Relaxed surfaces of Ti3PdSb7 (Pnma)

Miller indices refer to the conventional cell with roughly a = 17.0 Å, b = 3.9 Å, c = 14.3 Å. A slab's termination, or an adsorbate's site, needn't be the most stable one. Unless it was free, the lattice is the bulk crystal's, which may come from another functional.

A (001) slab (4 Pd, 28 Sb and 12 Ti atoms), relaxed in RPBE:
44
Lattice="3.8993 0 0 0 17.2836 0 0 0 27.6811" pbc="T T F"
Sb 2.924 8.365 7.251
Sb 0.975 13.149 7.402
Pd 0.975 15.833 7.525
Sb 0.975 1.432 7.575
Ti 2.924 11.125 7.999
Sb 2.924 4.832 8.052
Ti 0.975 6.869 8.96
Sb 2.924 16.706 9.062
Sb 0.975 9.754 9.477
Ti 2.924 2.252 9.697
Sb 2.924 13.087 9.931
Sb 0.975 4.35 10.331
Ti 0.975 15.084 10.692
Sb 2.924 7.436 11.061
Sb 0.975 0.69 11.161
Ti 2.924 10.564 11.523
Sb 0.975 12.634 12.301
Sb 2.924 3.905 12.746
Sb 2.924 15.695 12.774
Ti 0.975 6.07 12.891
Pd 2.924 1.243 12.973
Sb 0.975 9.033 13.007
Sb 0.975 0.392 14.675
Pd 2.924 9.884 14.708
Ti 0.975 14.712 14.79
Sb 2.924 7.054 14.908
Sb 2.924 12.547 14.935
Sb 0.975 3.993 15.38
Ti 2.924 1.922 16.159
Sb 0.975 9.331 16.52
Sb 2.924 16.078 16.62
Ti 0.975 6.442 16.989
Sb 0.975 12.991 17.35
Sb 2.924 4.445 17.75
Ti 2.924 10.894 17.984
Sb 0.975 1.112 18.204
Sb 2.924 8.064 18.619
Ti 0.975 15.511 18.721
Sb 2.924 13.474 19.629
Ti 2.924 2.483 19.682
Sb 0.975 10.074 20.106
Pd 0.975 7.191 20.156
Sb 0.975 4.507 20.279
Sb 2.924 17.007 20.431

A (001) slab with H added as an adsorbate (1 H, 8 Pd, 56 Sb and 24 Ti atoms), relaxed in RPBE with the first 62 atoms held:
89
Lattice="7.7986 0 0 0 17.2836 0 0 0 27.6811" pbc="T T F"
Sb 2.924 8.365 6.001
Sb 6.824 8.365 6.001
Sb 0.975 13.149 6.152
Sb 4.874 13.149 6.152
Sb 0.975 1.432 6.325
Sb 4.874 1.432 6.325
Pd 0.975 15.833 6.275
Pd 4.874 15.833 6.275
Ti 2.924 11.125 6.749
Ti 6.824 11.125 6.749
Sb 2.924 4.832 6.802
Sb 6.824 4.832 6.802
Ti 0.975 6.869 7.71
Ti 4.874 6.869 7.71
Sb 2.924 16.706 7.812
Sb 6.824 16.706 7.812
Sb 0.975 9.754 8.227
Sb 4.874 9.754 8.227
Ti 2.924 2.252 8.447
Ti 6.824 2.252 8.447
Sb 2.924 13.087 8.681
Sb 6.824 13.087 8.681
Sb 0.975 4.35 9.081
Sb 4.874 4.35 9.081
Ti 0.975 15.084 9.442
Ti 4.874 15.084 9.442
Sb 2.924 7.436 9.811
Sb 6.824 7.436 9.811
Sb 0.975 0.69 9.911
Sb 4.874 0.69 9.911
Ti 2.924 10.564 10.273
Ti 6.824 10.564 10.273
Sb 0.975 12.634 11.051
Sb 4.874 12.634 11.051
Sb 2.924 3.905 11.496
Sb 6.824 3.905 11.496
Sb 2.924 15.695 11.524
Sb 6.824 15.695 11.524
Ti 0.975 6.07 11.641
Ti 4.874 6.07 11.641
Pd 2.924 1.243 11.723
Pd 6.824 1.243 11.723
Sb 0.975 9.033 11.757
Sb 4.874 9.033 11.757
Sb 0.975 0.392 13.425
Sb 4.874 0.392 13.425
Pd 2.924 9.884 13.458
Pd 6.824 9.884 13.458
Ti 0.975 14.712 13.54
Ti 4.874 14.712 13.54
Sb 2.924 7.054 13.658
Sb 6.824 7.054 13.658
Sb 2.924 12.547 13.685
Sb 6.824 12.547 13.685
Sb 0.975 3.993 14.13
Sb 4.874 3.993 14.13
Ti 2.924 1.922 14.909
Ti 6.824 1.922 14.909
Sb 0.975 9.331 15.27
Sb 4.874 9.331 15.27
Sb 2.924 16.078 15.37
Sb 6.824 16.078 15.37
Ti 0.975 6.432 15.766
Ti 4.874 6.42 15.764
Sb 0.975 12.993 16.09
Sb 4.874 12.994 16.108
Sb 2.949 4.399 16.52
Sb 6.8 4.399 16.52
Ti 2.928 10.902 16.717
Ti 6.82 10.902 16.717
Sb 0.975 1.068 16.836
Sb 4.874 1.145 17.112
Sb 2.939 8.076 17.356
Sb 6.809 8.076 17.356
Ti 0.975 15.513 17.459
Ti 4.874 15.514 17.476
Sb 2.914 13.476 18.377
Sb 6.834 13.476 18.377
Ti 2.63 2.473 18.565
Ti 7.118 2.473 18.565
Sb 0.975 10.173 18.841
Sb 0.975 4.763 18.858
Pd 4.874 7.15 18.891
Sb 4.874 10.068 18.853
Sb 4.874 4.444 19.021
Pd 0.975 7.395 18.963
Sb 2.943 16.964 19.147
Sb 6.806 16.964 19.147
H 0.975 2.019 19.434

A (001) slab with H added as an adsorbate (1 H, 8 Pd, 56 Sb and 24 Ti atoms), relaxed in RPBE with the first 62 atoms held:
89
Lattice="7.7986 0 0 0 17.2836 0 0 0 27.6811" pbc="T T F"
Sb 2.924 8.365 6.001
Sb 6.824 8.365 6.001
Sb 0.975 13.149 6.152
Sb 4.874 13.149 6.152
Sb 0.975 1.432 6.325
Sb 4.874 1.432 6.325
Pd 0.975 15.833 6.275
Pd 4.874 15.833 6.275
Ti 2.924 11.125 6.749
Ti 6.824 11.125 6.749
Sb 2.924 4.832 6.802
Sb 6.824 4.832 6.802
Ti 0.975 6.869 7.71
Ti 4.874 6.869 7.71
Sb 2.924 16.706 7.812
Sb 6.824 16.706 7.812
Sb 0.975 9.754 8.227
Sb 4.874 9.754 8.227
Ti 2.924 2.252 8.447
Ti 6.824 2.252 8.447
Sb 2.924 13.087 8.681
Sb 6.824 13.087 8.681
Sb 0.975 4.35 9.081
Sb 4.874 4.35 9.081
Ti 0.975 15.084 9.442
Ti 4.874 15.084 9.442
Sb 2.924 7.436 9.811
Sb 6.824 7.436 9.811
Sb 0.975 0.69 9.911
Sb 4.874 0.69 9.911
Ti 2.924 10.564 10.273
Ti 6.824 10.564 10.273
Sb 0.975 12.634 11.051
Sb 4.874 12.634 11.051
Sb 2.924 3.905 11.496
Sb 6.824 3.905 11.496
Sb 2.924 15.695 11.524
Sb 6.824 15.695 11.524
Ti 0.975 6.07 11.641
Ti 4.874 6.07 11.641
Pd 2.924 1.243 11.723
Pd 6.824 1.243 11.723
Sb 0.975 9.033 11.757
Sb 4.874 9.033 11.757
Sb 0.975 0.392 13.425
Sb 4.874 0.392 13.425
Pd 2.924 9.884 13.458
Pd 6.824 9.884 13.458
Ti 0.975 14.712 13.54
Ti 4.874 14.712 13.54
Sb 2.924 7.054 13.658
Sb 6.824 7.054 13.658
Sb 2.924 12.547 13.685
Sb 6.824 12.547 13.685
Sb 0.975 3.993 14.13
Sb 4.874 3.993 14.13
Ti 2.924 1.922 14.909
Ti 6.824 1.922 14.909
Sb 0.975 9.331 15.27
Sb 4.874 9.331 15.27
Sb 2.924 16.078 15.37
Sb 6.824 16.078 15.37
Ti 0.975 6.439 15.735
Ti 4.875 6.439 15.734
Sb 0.975 12.989 16.105
Sb 4.873 12.979 16.102
Sb 2.925 4.446 16.498
Sb 6.825 4.443 16.501
Ti 2.922 10.888 16.742
Ti 6.827 10.888 16.742
Sb 0.975 1.112 16.929
Sb 4.884 1.131 16.943
Sb 2.923 8.06 17.365
Sb 6.826 8.059 17.367
Ti 0.971 15.532 17.492
Ti 4.866 15.492 17.479
Ti 2.909 2.475 18.418
Ti 6.842 2.475 18.432
Sb 2.923 13.457 18.381
Sb 6.825 13.461 18.379
Pd 0.976 7.168 18.9
Pd 4.874 7.182 18.9
Sb 0.973 10.05 18.868
Sb 4.874 10.06 18.865
Sb 4.874 4.497 19.016
Sb 0.98 4.481 19.059
H 1.129 16.326 19.233
Sb 3.093 16.992 19.207
Sb 6.688 17 19.172

A (001) slab with N added as an adsorbate (1 N, 8 Pd, 56 Sb and 24 Ti atoms), relaxed in RPBE with the first 62 atoms held:
89
Lattice="7.7986 0 0 0 17.2836 0 0 0 27.6811" pbc="T T F"
Sb 2.924 8.365 6.001
Sb 6.824 8.365 6.001
Sb 0.975 13.149 6.152
Sb 4.874 13.149 6.152
Sb 0.975 1.432 6.325
Sb 4.874 1.432 6.325
Pd 0.975 15.833 6.275
Pd 4.874 15.833 6.275
Ti 2.924 11.125 6.749
Ti 6.824 11.125 6.749
Sb 2.924 4.832 6.802
Sb 6.824 4.832 6.802
Ti 0.975 6.869 7.71
Ti 4.874 6.869 7.71
Sb 2.924 16.706 7.812
Sb 6.824 16.706 7.812
Sb 0.975 9.754 8.227
Sb 4.874 9.754 8.227
Ti 2.924 2.252 8.447
Ti 6.824 2.252 8.447
Sb 2.924 13.087 8.681
Sb 6.824 13.087 8.681
Sb 0.975 4.35 9.081
Sb 4.874 4.35 9.081
Ti 0.975 15.084 9.442
Ti 4.874 15.084 9.442
Sb 2.924 7.436 9.811
Sb 6.824 7.436 9.811
Sb 0.975 0.69 9.911
Sb 4.874 0.69 9.911
Ti 2.924 10.564 10.273
Ti 6.824 10.564 10.273
Sb 0.975 12.634 11.051
Sb 4.874 12.634 11.051
Sb 2.924 3.905 11.496
Sb 6.824 3.905 11.496
Sb 2.924 15.695 11.524
Sb 6.824 15.695 11.524
Ti 0.975 6.07 11.641
Ti 4.874 6.07 11.641
Pd 2.924 1.243 11.723
Pd 6.824 1.243 11.723
Sb 0.975 9.033 11.757
Sb 4.874 9.033 11.757
Sb 0.975 0.392 13.425
Sb 4.874 0.392 13.425
Pd 2.924 9.884 13.458
Pd 6.824 9.884 13.458
Ti 0.975 14.712 13.54
Ti 4.874 14.712 13.54
Sb 2.924 7.054 13.658
Sb 6.824 7.054 13.658
Sb 2.924 12.547 13.685
Sb 6.824 12.547 13.685
Sb 0.975 3.993 14.13
Sb 4.874 3.993 14.13
Ti 2.924 1.922 14.909
Ti 6.824 1.922 14.909
Sb 0.975 9.331 15.27
Sb 4.874 9.331 15.27
Sb 2.924 16.078 15.37
Sb 6.824 16.078 15.37
Ti 0.975 6.444 15.708
Ti 4.874 6.424 15.778
Sb 0.975 12.999 16.081
Sb 4.874 12.984 16.119
Sb 2.938 4.404 16.539
Sb 6.811 4.404 16.539
Ti 2.923 10.897 16.725
Ti 6.825 10.897 16.725
Sb 0.975 1.047 16.841
Sb 4.874 1.064 17.061
Sb 2.904 8.058 17.388
Sb 6.844 8.058 17.387
Ti 0.975 15.514 17.463
Ti 4.874 15.497 17.474
Sb 2.903 13.472 18.395
Sb 6.845 13.472 18.395
Ti 2.605 2.495 18.64
Ti 7.142 2.496 18.64
Sb 4.874 10.045 18.846
Sb 0.975 10.333 18.821
Sb 0.975 4.957 18.913
Pd 4.874 7.133 18.885
Sb 4.875 4.418 19.06
Pd 0.974 7.607 19.139
Sb 2.965 16.962 19.142
Sb 6.785 16.961 19.141
N 0.975 2.8 19.557

A (001) slab with N added as an adsorbate (1 N, 8 Pd, 56 Sb and 24 Ti atoms), relaxed in RPBE with the first 62 atoms held:
89
Lattice="7.7986 0 0 0 17.2836 0 0 0 27.6811" pbc="T T F"
Sb 2.924 8.365 6.001
Sb 6.824 8.365 6.001
Sb 0.975 13.149 6.152
Sb 4.874 13.149 6.152
Sb 0.975 1.432 6.325
Sb 4.874 1.432 6.325
Pd 0.975 15.833 6.275
Pd 4.874 15.833 6.275
Ti 2.924 11.125 6.749
Ti 6.824 11.125 6.749
Sb 2.924 4.832 6.802
Sb 6.824 4.832 6.802
Ti 0.975 6.869 7.71
Ti 4.874 6.869 7.71
Sb 2.924 16.706 7.812
Sb 6.824 16.706 7.812
Sb 0.975 9.754 8.227
Sb 4.874 9.754 8.227
Ti 2.924 2.252 8.447
Ti 6.824 2.252 8.447
Sb 2.924 13.087 8.681
Sb 6.824 13.087 8.681
Sb 0.975 4.35 9.081
Sb 4.874 4.35 9.081
Ti 0.975 15.084 9.442
Ti 4.874 15.084 9.442
Sb 2.924 7.436 9.811
Sb 6.824 7.436 9.811
Sb 0.975 0.69 9.911
Sb 4.874 0.69 9.911
Ti 2.924 10.564 10.273
Ti 6.824 10.564 10.273
Sb 0.975 12.634 11.051
Sb 4.874 12.634 11.051
Sb 2.924 3.905 11.496
Sb 6.824 3.905 11.496
Sb 2.924 15.695 11.524
Sb 6.824 15.695 11.524
Ti 0.975 6.07 11.641
Ti 4.874 6.07 11.641
Pd 2.924 1.243 11.723
Pd 6.824 1.243 11.723
Sb 0.975 9.033 11.757
Sb 4.874 9.033 11.757
Sb 0.975 0.392 13.425
Sb 4.874 0.392 13.425
Pd 2.924 9.884 13.458
Pd 6.824 9.884 13.458
Ti 0.975 14.712 13.54
Ti 4.874 14.712 13.54
Sb 2.924 7.054 13.658
Sb 6.824 7.054 13.658
Sb 2.924 12.547 13.685
Sb 6.824 12.547 13.685
Sb 0.975 3.993 14.13
Sb 4.874 3.993 14.13
Ti 2.924 1.922 14.909
Ti 6.824 1.922 14.909
Sb 0.975 9.331 15.27
Sb 4.874 9.331 15.27
Sb 2.924 16.078 15.37
Sb 6.824 16.078 15.37
Ti 0.98 6.447 15.741
Ti 4.869 6.447 15.741
Sb 1.031 13.036 16.21
Sb 4.818 13.036 16.21
Sb 2.924 4.439 16.499
Sb 6.824 4.435 16.493
Ti 2.924 10.893 16.708
Ti 6.824 10.921 16.752
Sb 0.931 1.127 16.941
Sb 4.918 1.127 16.941
Sb 6.824 7.951 17.29
Sb 2.924 8.105 17.399
Ti 1.227 15.564 17.613
Ti 4.622 15.564 17.613
Ti 2.924 2.437 18.397
Sb 6.824 13.492 18.404
Ti 6.824 2.511 18.463
N 2.924 15.39 18.494
Pd 0.988 7.183 18.909
Pd 4.861 7.183 18.909
Sb 0.852 10.084 18.919
Sb 4.997 10.084 18.919
Sb 0.992 4.502 19.047
Sb 4.857 4.502 19.047
Sb 2.924 12.102 19.248
Sb 6.824 17.024 19.165
Sb 2.924 17.135 19.788

A (001) slab (8 Pd, 56 Sb and 24 Ti atoms), relaxed in RPBE with the first 62 atoms held:
88
Lattice="7.7986 0 0 0 17.2836 0 0 0 27.6811" pbc="T T F"
Sb 2.924 8.365 6.001
Sb 6.824 8.365 6.001
Sb 0.975 13.149 6.152
Sb 4.874 13.149 6.152
Sb 0.975 1.432 6.325
Sb 4.874 1.432 6.325
Pd 0.975 15.833 6.275
Pd 4.874 15.833 6.275
Ti 2.924 11.125 6.749
Ti 6.824 11.125 6.749
Sb 2.924 4.832 6.802
Sb 6.824 4.832 6.802
Ti 0.975 6.869 7.71
Ti 4.874 6.869 7.71
Sb 2.924 16.706 7.812
Sb 6.824 16.706 7.812
Sb 0.975 9.754 8.227
Sb 4.874 9.754 8.227
Ti 2.924 2.252 8.447
Ti 6.824 2.252 8.447
Sb 2.924 13.087 8.681
Sb 6.824 13.087 8.681
Sb 0.975 4.35 9.081
Sb 4.874 4.35 9.081
Ti 0.975 15.084 9.442
Ti 4.874 15.084 9.442
Sb 2.924 7.436 9.811
Sb 6.824 7.436 9.811
Sb 0.975 0.69 9.911
Sb 4.874 0.69 9.911
Ti 2.924 10.564 10.273
Ti 6.824 10.564 10.273
Sb 0.975 12.634 11.051
Sb 4.874 12.634 11.051
Sb 2.924 3.905 11.496
Sb 6.824 3.905 11.496
Sb 2.924 15.695 11.524
Sb 6.824 15.695 11.524
Ti 0.975 6.07 11.641
Ti 4.874 6.07 11.641
Pd 2.924 1.243 11.723
Pd 6.824 1.243 11.723
Sb 0.975 9.033 11.757
Sb 4.874 9.033 11.757
Sb 0.975 0.392 13.425
Sb 4.874 0.392 13.425
Pd 2.924 9.884 13.458
Pd 6.824 9.884 13.458
Ti 0.975 14.712 13.54
Ti 4.874 14.712 13.54
Sb 2.924 7.054 13.658
Sb 6.824 7.054 13.658
Sb 2.924 12.547 13.685
Sb 6.824 12.547 13.685
Sb 0.975 3.993 14.13
Sb 4.874 3.993 14.13
Ti 2.924 1.922 14.909
Ti 6.824 1.922 14.909
Sb 0.975 9.331 15.27
Sb 4.874 9.331 15.27
Sb 2.924 16.078 15.37
Sb 6.824 16.078 15.37
Ti 0.975 6.441 15.739
Ti 4.874 6.44 15.739
Sb 0.975 12.986 16.101
Sb 4.874 12.986 16.101
Sb 2.925 4.443 16.499
Sb 6.824 4.443 16.499
Ti 2.925 10.89 16.739
Ti 6.824 10.89 16.739
Sb 0.975 1.106 16.953
Sb 4.874 1.106 16.953
Sb 2.924 8.064 17.365
Sb 6.824 8.064 17.365
Ti 0.975 15.507 17.472
Ti 4.874 15.507 17.472
Ti 2.925 2.483 18.432
Ti 6.824 2.483 18.432
Sb 2.925 13.469 18.375
Sb 6.824 13.469 18.375
Pd 0.975 7.189 18.902
Pd 4.874 7.187 18.901
Sb 0.975 10.066 18.864
Sb 4.874 10.065 18.863
Sb 0.975 4.506 19.033
Sb 4.874 4.505 19.034
Sb 2.924 17.006 19.177
Sb 6.824 17.006 19.177
